Relaxed crystal structures

ZrW2O7 (P63mc), relaxed in r2SCAN+rVV10:
{"group": "P6_3mc", "cell": {"a": 6.114, "c": 8.692}, "sites": [["Zr", "2b", "1/3", "2/3", 0], ["W", "2a", 0, 0, 0.1188], ["W", "2b", "1/3", "2/3", 0.3227], ["O", "2a", 0, 0, 0.4197], ["O", "6c", 0.1669, 0.8331, 0.1662], ["O", "6c", 0.491, 0.509, 0.4077]]}

ZrW2O7 (C2/c), relaxed in r2SCAN+rVV10:
{"group": "C2/c", "cell": {"a": 17.996, "b": 4.831, "c": 5.529, "beta": 93.17}, "sites": [["Zr", "4d", 0.25, 0.25, 0.5], ["W", "8f", 0.4011, 0.2517, 0.2097], ["O", "8f", 0.2948, 0.5843, 0.6946], ["O", "8f", 0.3562, 0.0481, 0.4991], ["O", "8f", 0.421, 0.5355, 0.4409], ["O", "4e", 0.5, 0.1308, 0.25]]}

ZrW2O7 (P21/c), relaxed in r2SCAN+rVV10:
{"group": "P2_1/c", "cell": {"a": 17.392, "b": 4.994, "c": 5.384, "beta": 95.46}, "sites": [["Zr", "4e", 0.0684, 0.0276, 0.7558], ["W", "4e", 0.228, -0.003, 0.4573], ["W", "4e", 0.4328, 0.0162, 0.5995], ["O", "4e", 0.0156, 0.755, 0.9782], ["O", "4e", 0.1203, 0.3447, 0.9305], ["O", "4e", 0.1776, 0.8068, 0.7517], ["O", "4e", 0.2463, 0.2934, 0.6853], ["O", "4e", 0.3251, 0.8753, 0.5297], ["O", "4e", 0.4052, 0.3009, 0.3904], ["O", "4e", 0.4652, 0.8017, 0.2973]]}

ZrW2O7 (P21/c), relaxed in r2SCAN+rVV10:
{"group": "P2_1/c", "cell": {"a": 34.601, "b": 5.006, "c": 5.41, "beta": 95.34}, "sites": [["Zr", "4e", 0.0406, 0.9653, 0.8564], ["Zr", "4e", 0.109, 0.0294, 0.3748], ["W", "4e", 0.1891, 0.9974, 0.0739], ["W", "4e", 0.2921, 0.0143, 0.2045], ["W", "4e", 0.3613, 0.9865, 0.9971], ["W", "4e", 0.464, 0.9912, 0.113], ["O", "4e", 0.0083, 0.7025, 0.6396], ["O", "4e", 0.0667, 0.2571, 0.6467], ["O", "4e", 0.0818, 0.7628, 0.6016], ["O", "4e", 0.1349, 0.3457, 0.5485], ["O", "4e", 0.1637, 0.8042, 0.3644], ["O", "4e", 0.1983, 0.2907, 0.3041], ["O", "4e", 0.238, 0.8755, 0.1417], ["O", "4e", 0.2788, 0.2921, 0.9899], ["O", "4e", 0.3088, 0.7976, 0.9041], ["O", "4e", 0.3433, 0.1996, 0.2989], ["O", "4e", 0.3735, 0.7005, 0.2096], ["O", "4e", 0.4128, 0.1182, 0.0577], ["O", "4e", 0.4527, 0.7082, 0.8931], ["O", "4e", 0.483, 0.1988, 0.8059]]}

ZrW2O7 (Pc), relaxed in r2SCAN+rVV10:
{"group": "Pc", "cell": {"a": 34.798, "b": 5.07, "c": 5.397, "beta": 95.74}, "sites": [["Zr", "2a", 0.0404, 0.7143, 0.8595], ["Zr", "2a", 0.9595, 0.7861, 0.1421], ["Zr", "2a", 0.1079, 0.7807, 0.3792], ["Zr", "2a", 0.8925, 0.7176, 0.6153], ["W", "2a", 0.1874, 0.7476, 0.0726], ["W", "2a", 0.2946, 0.7589, 0.2045], ["W", "2a", 0.4014, 0.748, 0.3376], ["W", "2a", 0.5076, 0.7641, 0.3598], ["W", "2a", 0.6108, 0.7289, 0.5113], ["W", "2a", 0.6759, 0.7594, 0.3308], ["W", "2a", 0.7504, 0.7409, 0.0658], ["W", "2a", 0.8135, 0.7609, 0.8952], ["O", "2a", 0.0086, 0.4433, 0.6495], ["O", "2a", 0.991, 0.0578, 0.3516], ["O", "2a", 0.0656, 0.0073, 0.6503], ["O", "2a", 0.9337, 0.4997, 0.3578], ["O", "2a", 0.0811, 0.5149, 0.6067], ["O", "2a", 0.9185, 0.9913, 0.3911], ["O", "2a", 0.1327, 0.0999, 0.5496], ["O", "2a", 0.8651, 0.4144, 0.4357], ["O", "2a", 0.1624, 0.5548, 0.3686], ["O", "2a", 0.8381, 0.9397, 0.6054], ["O", "2a", 0.195, 0.0453, 0.3], ["O", "2a", 0.235, 0.6372, 0.1516], ["O", "2a", 0.2788, 0.0192, 0.9595], ["O", "2a", 0.2992, 0.4811, 0.4384], ["O", "2a", 0.3443, 0.8469, 0.2432], ["O", "2a", 0.4076, 0.0459, 0.5171], ["O", "2a", 0.3869, 0.4604, 0.0803], ["O", "2a", 0.4511, 0.6502, 0.3471], ["O", "2a", 0.493, 0.044, 0.1652], ["O", "2a", 0.5149, 0.467, 0.6168], ["O", "2a", 0.5576, 0.8613, 0.435], ["O", "2a", 0.5971, 0.4431, 0.3084], ["O", "2a", 0.6276, 0.9534, 0.2208], ["O", "2a", 0.6624, 0.4556, 0.1169], ["O", "2a", 0.6974, 0.9354, 0.0279], ["O", "2a", 0.7294, 0.432, 0.8684], ["O", "2a", 0.7658, 0.96, 0.7836], ["O", "2a", 0.7985, 0.4629, 0.6774]]}

ZrW2O7 (P21), relaxed in r2SCAN+rVV10:
{"group": "P2_1", "cell": {"a": 17.387, "b": 4.884, "c": 5.579, "beta": 88.47}, "sites": [["Zr", "2a", 0.2173, 0, 0.3032], ["Zr", "2a", 0.4213, 0.585, 0.9267], ["W", "2a", 0.0637, 0.0184, 0.6442], ["W", "2a", 0.0628, 0.4981, 0.143], ["W", "2a", 0.2187, 0.513, 0.81], ["W", "2a", 0.4195, 0.0675, 0.4232], ["O", "2a", 0.0323, 0.7997, 0.9344], ["O", "2a", 0.0327, 0.7205, 0.4333], ["O", "2a", 0.1069, 0.3272, 0.8337], ["O", "2a", 0.106, 0.1993, 0.337], ["O", "2a", 0.1684, 0.817, 0.6465], ["O", "2a", 0.1679, 0.6857, 0.1228], ["O", "2a", 0.2403, 0.3365, 0.5389], ["O", "2a", 0.2411, 0.227, 0.0171], ["O", "2a", 0.3298, 0.8895, 0.3705], ["O", "2a", 0.3079, 0.6935, 0.8643], ["O", "2a", 0.3987, 0.354, 0.2179], ["O", "2a", 0.3968, 0.2394, 0.6963], ["O", "2a", 0.4698, 0.8954, 0.1154], ["O", "2a", 0.4683, 0.7556, 0.5858]]}

ZrWO5 (P21/c), relaxed in r2SCAN+rVV10:
{"group": "P2_1/a", "cell": {"a": 12.836, "b": 4.849, "c": 5.532, "beta": 99.91}, "sites": [["Zr", "4e", 0.1406, 0.2995, 0.3734], ["W", "4e", 0.1386, 0.7786, 0.8702], ["O", "4e", 0.0161, 0.597, 0.7603], ["O", "4e", 0.1097, 0.069, 0.6547], ["O", "4e", 0.1074, 0.9466, 0.1343], ["O", "4e", 0.2088, 0.6093, 0.5946], ["O", "4e", 0.2068, 0.465, 0.0646]]}

ZrW2O7 (P21/c), relaxed in r2SCAN+rVV10:
{"group": "P2_1/n", "cell": {"a": 18.004, "b": 4.72, "c": 5.436, "beta": 94.69}, "sites": [["Zr", "4e", 0.4213, 0.8523, 0.8378], ["W", "4e", 0.263, 0.314, 0.5053], ["W", "4e", 0.3891, 0.3121, 0.2817], ["O", "4e", 0.2849, 0.5778, 0.737], ["O", "4e", 0.2901, 0.5116, 0.2085], ["O", "4e", 0.3529, 0.0668, 0.5639], ["O", "4e", 0.3363, 0.9981, 0.0591], ["O", "4e", 0.4244, 0.5648, 0.4991], ["O", "4e", 0.4196, 0.4773, 0.9848], ["O", "4e", 0.4708, 0.0457, 0.2157]]}

ZrTiWO7 (P21/c), relaxed in r2SCAN+rVV10:
{"group": "P2_1/n", "cell": {"a": 17.402, "b": 4.83, "c": 5.466, "beta": 88.6}, "sites": [["Zr", "4e", 0.406, 0.8205, 0.6788], ["Ti", "4e", 0.252, 0.3235, 0.5149], ["W", "4e", 0.3959, 0.3051, 0.182], ["O", "4e", 0.2899, 0.6141, 0.7015], ["O", "4e", 0.2912, 0.455, 0.2012], ["O", "4e", 0.347, 0.1161, 0.4959], ["O", "4e", 0.351, 0.9704, 0.007], ["O", "4e", 0.4258, 0.5828, 0.3817], ["O", "4e", 0.4235, 0.4509, 0.8946], ["O", "4e", 0.4821, 0.0925, 0.2549]]}

ZrW2O7 (P21), relaxed in r2SCAN+rVV10:
{"group": "P2_1", "cell": {"a": 34.972, "b": 4.996, "c": 5.475, "beta": 93.09}, "sites": [["Zr", "2a", 0.0335, 0.03, 0.4975], ["Zr", "2a", 0.0335, 0.4728, 0.9969], ["Zr", "2a", 0.2498, 0.995, 0.7066], ["Zr", "2a", 0.4635, 0.506, 0.4063], ["W", "2a", 0.1115, 0.9894, 0.1944], ["W", "2a", 0.1118, 0.513, 0.6954], ["W", "2a", 0.1749, 0.0128, 1.0127], ["W", "2a", 0.1744, 0.4871, 0.5057], ["W", "2a", 0.2543, 0.5104, 0.2154], ["W", "2a", 0.3518, 0.0523, 0.8124], ["W", "2a", 0.3603, 0.549, 0.3141], ["W", "2a", 0.4567, 1.0203, 0.9069], ["O", "2a", 0.0081, 0.7551, 0.7242], ["O", "2a", 0.0081, 0.7475, 0.2243], ["O", "2a", 0.0607, 0.3303, 0.6757], ["O", "2a", 0.0605, 0.1717, 0.1748], ["O", "2a", 0.0871, 0.807, 0.4875], ["O", "2a", 0.0871, 0.6958, 0.9875], ["O", "2a", 0.1264, 0.2858, 0.413], ["O", "2a", 0.1268, 0.2159, 0.9133], ["O", "2a", 0.1585, 0.7873, 0.2914], ["O", "2a", 0.1593, 0.7131, 0.7905], ["O", "2a", 0.1944, 0.3156, 0.205], ["O", "2a", 0.1942, 0.1885, 0.7079], ["O", "2a", 0.2272, 0.8137, 0.04], ["O", "2a", 0.2269, 0.6728, 0.5105], ["O", "2a", 0.2608, 0.3366, 0.9375], ["O", "2a", 0.2616, 0.2177, 0.4166], ["O", "2a", 0.3045, 0.9004, 0.7928], ["O", "2a", 0.3, 0.6562, 0.2814], ["O", "2a", 0.3432, 0.3057, 0.5691], ["O", "2a", 0.3431, 0.2871, 0.0641], ["O", "2a", 0.3674, 0.7866, 0.062], ["O", "2a", 0.3673, 0.8049, 0.5556], ["O", "2a", 0.4095, 0.1527, 0.8411], ["O", "2a", 0.4069, 0.4034, 0.3324], ["O", "2a", 0.4513, 0.7279, 0.6999], ["O", "2a", 0.4491, 0.8429, 0.1806], ["O", "2a", 0.4824, 0.1823, 0.6094], ["O", "2a", 0.4816, 0.3213, 0.0718]]}

ZrW2O7 (P-1), relaxed in r2SCAN+rVV10:
{"group": "P-1", "cell": {"a": 17.361, "b": 4.888, "c": 5.584, "alpha": 89.32, "beta": 88.55, "gamma": 87.91}, "sites": [["Zr", "2i", 0.2172, 0.956, 0.5559], ["Zr", "2i", 0.4221, 0.5256, 0.1778], ["W", "2i", 0.0636, -0.0002, 0.8955], ["W", "2i", 0.0629, 0.4792, 0.3922], ["W", "2i", 0.2192, 0.4703, 0.0606], ["W", "2i", 0.4195, 0.0117, 0.6711], ["O", "2i", 0.0318, 0.7851, 0.1852], ["O", "2i", 0.0334, 0.706, 0.6825], ["O", "2i", 0.1064, 0.3008, 0.0848], ["O", "2i", 0.1067, 0.1733, 0.5872], ["O", "2i", 0.1683, 0.7832, 0.8972], ["O", "2i", 0.1688, 0.6514, 0.3722], ["O", "2i", 0.2403, 0.2931, 0.7905], ["O", "2i", 0.2415, 0.1821, 0.2683], ["O", "2i", 0.3307, 0.8367, 0.6181], ["O", "2i", 0.3084, 0.6413, 0.1117], ["O", "2i", 0.3953, 0.3007, 0.4686], ["O", "2i", 0.3991, 0.1846, 0.9438], ["O", "2i", 0.4699, 0.8369, 0.3577], ["O", "2i", 0.4682, 0.6909, 0.8402]]}

ZrW2O7 (P-1), relaxed in r2SCAN+rVV10:
{"group": "P-1", "cell": {"a": 34.681, "b": 4.891, "c": 5.586, "alpha": 89.29, "beta": 88.43, "gamma": 87.85}, "sites": [["Zr", "2i", 0.1779, 0.935, 0.292], ["Zr", "2i", 0.2804, 0.5039, 0.9119], ["Zr", "2i", 0.3585, 0.4517, 0.5552], ["Zr", "2i", 0.4609, 0.0262, 0.1783], ["W", "2i", 0.0375, 0.9804, 0.8419], ["W", "2i", 0.0375, 0.4967, 0.3427], ["W", "2i", 0.1011, 0.9781, 0.6313], ["W", "2i", 0.1007, 0.4593, 0.1292], ["W", "2i", 0.1789, 0.4482, 0.7965], ["W", "2i", 0.2791, 0.9901, 0.4054], ["W", "2i", 0.3597, 0.9658, 0.0618], ["W", "2i", 0.4597, 0.5122, 0.6718], ["O", "2i", 0.0532, 0.197, 0.5544], ["O", "2i", 0.0528, 0.2705, 0.056], ["O", "2i", 0.0156, 0.6876, 0.6491], ["O", "2i", 0.0151, 0.8042, 0.15], ["O", "2i", 0.085, 0.762, 0.9204], ["O", "2i", 0.0856, 0.6874, 0.4183], ["O", "2i", 0.1226, 0.2789, 0.8222], ["O", "2i", 0.1226, 0.1538, 0.3246], ["O", "2i", 0.1534, 0.7614, 0.6329], ["O", "2i", 0.1536, 0.6308, 0.1085], ["O", "2i", 0.1895, 0.2711, 0.5266], ["O", "2i", 0.1902, 0.1609, 0.0045], ["O", "2i", 0.2347, 0.8152, 0.3533], ["O", "2i", 0.2235, 0.6196, 0.847], ["O", "2i", 0.267, 0.2789, 0.2027], ["O", "2i", 0.2689, 0.1631, 0.6779], ["O", "2i", 0.3043, 0.8151, 0.0914], ["O", "2i", 0.3036, 0.669, 0.5739], ["O", "2i", 0.404, 0.1413, 0.1146], ["O", "2i", 0.4155, 0.3367, 0.619], ["O", "2i", 0.3718, 0.6769, 0.2643], ["O", "2i", 0.3699, 0.7928, 0.7893], ["O", "2i", 0.3345, 0.141, 0.3758], ["O", "2i", 0.3353, 0.2868, 0.8929], ["O", "2i", 0.4477, 0.8011, 0.4693], ["O", "2i", 0.4495, 0.6851, 0.9443], ["O", "2i", 0.4849, 0.3372, 0.3577], ["O", "2i", 0.4841, 0.1911, 0.8406]]}

ZrW2O7 (Pc), relaxed in r2SCAN+rVV10:
{"group": "Pc", "cell": {"a": 34.287, "b": 4.974, "c": 5.427, "beta": 96.27}, "sites": [["Zr", "2a", 0.0401, 0.7341, 0.861], ["Zr", "2a", 0.9682, 0.7355, 0.2384], ["Zr", "2a", 0.1089, 0.7447, 0.3273], ["Zr", "2a", 0.8947, 0.7284, 0.7664], ["W", "2a", 0.2007, 0.7506, 0.706], ["W", "2a", 0.3062, 0.7594, 0.6648], ["W", "2a", 0.4147, 0.739, 0.7435], ["W", "2a", 0.5238, 0.7511, 0.8737], ["W", "2a", 0.6022, 0.7412, 0.6046], ["W", "2a", 0.6667, 0.7573, 0.4419], ["W", "2a", 0.7433, 0.7407, 0.1875], ["W", "2a", 0.8109, 0.761, 1.0306], ["O", "2a", 0.0033, 0.5534, 0.5562], ["O", "2a", 0.9804, 0.0947, 0.3995], ["O", "2a", 0.0467, 0.112, 0.7264], ["O", "2a", 0.9289, 0.5481, 0.4839], ["O", "2a", 0.0773, 0.5587, 0.5974], ["O", "2a", 0.9108, 1.063, 0.5987], ["O", "2a", 0.11, 0.1043, 0.4829], ["O", "2a", 0.8569, 0.4506, 0.5503], ["O", "2a", 0.8318, 0.9605, 0.7535], ["O", "2a", 0.1533, 0.5973, 0.6361], ["O", "2a", 0.1875, -0.0577, 0.3554], ["O", "2a", 0.2177, 0.4414, 0.4693], ["O", "2a", 0.2553, 0.8627, 0.6515], ["O", "2a", 0.3218, -0.0289, 0.956], ["O", "2a", 0.2994, 0.5285, 0.3911], ["O", "2a", 0.3646, 0.6427, 0.704], ["O", "2a", 0.4096, 0.0227, 0.5121], ["O", "2a", 0.432, 0.4767, 0.9882], ["O", "2a", 0.4757, 0.8668, 0.8015], ["O", "2a", 0.5162, 0.453, 0.6474], ["O", "2a", 0.5477, 0.9402, 0.5743], ["O", "2a", 0.5814, 0.4289, 0.404], ["O", "2a", 0.618, 0.9566, 0.3218], ["O", "2a", 0.651, 0.458, 0.2233], ["O", "2a", 0.6894, 0.9382, 0.1481], ["O", "2a", 0.7202, 0.4414, 0.9815], ["O", "2a", 0.7597, 0.9669, 0.9158], ["O", "2a", 0.7904, 0.4739, 0.7937]]}

ZrW2O7 (P21/c), relaxed in r2SCAN+rVV10:
{"group": "P2_1/c", "cell": {"a": 16.975, "b": 9.692, "c": 5.499, "beta": 92.47}, "sites": [["Zr", "4e", 0.0661, 0.1388, 0.0858], ["Zr", "4e", 0.2309, 0.1488, 0.4837], ["W", "4e", 0.1032, 0.626, 0.1186], ["W", "4e", 0.2551, 0.6138, 0.5084], ["W", "4e", 0.3851, 0.629, 0.762], ["W", "4e", 0.4061, 0.1252, 0.7498], ["O", "4e", 0.0064, 0.7339, 0.1364], ["O", "4e", 0.0535, 0.5308, 0.3707], ["O", "4e", 0.079, 0.5104, 0.8829], ["O", "4e", 0.1412, 0.228, 0.7978], ["O", "4e", 0.1504, 0.7236, 0.4608], ["O", "4e", 0.2039, 0.538, 0.1879], ["O", "4e", 0.2052, 0.0351, 0.164], ["O", "4e", 0.2828, 0.725, 0.805], ["O", "4e", 0.2964, 0.2179, 0.7735], ["O", "4e", 0.3477, 0.0338, 0.4729], ["O", "4e", 0.3559, 0.5179, 0.4497], ["O", "4e", 0.4143, 0.7264, 0.0634], ["O", "4e", 0.4278, 0.2314, 0.0326], ["O", "4e", 0.4959, 0.5539, 0.7537]]}
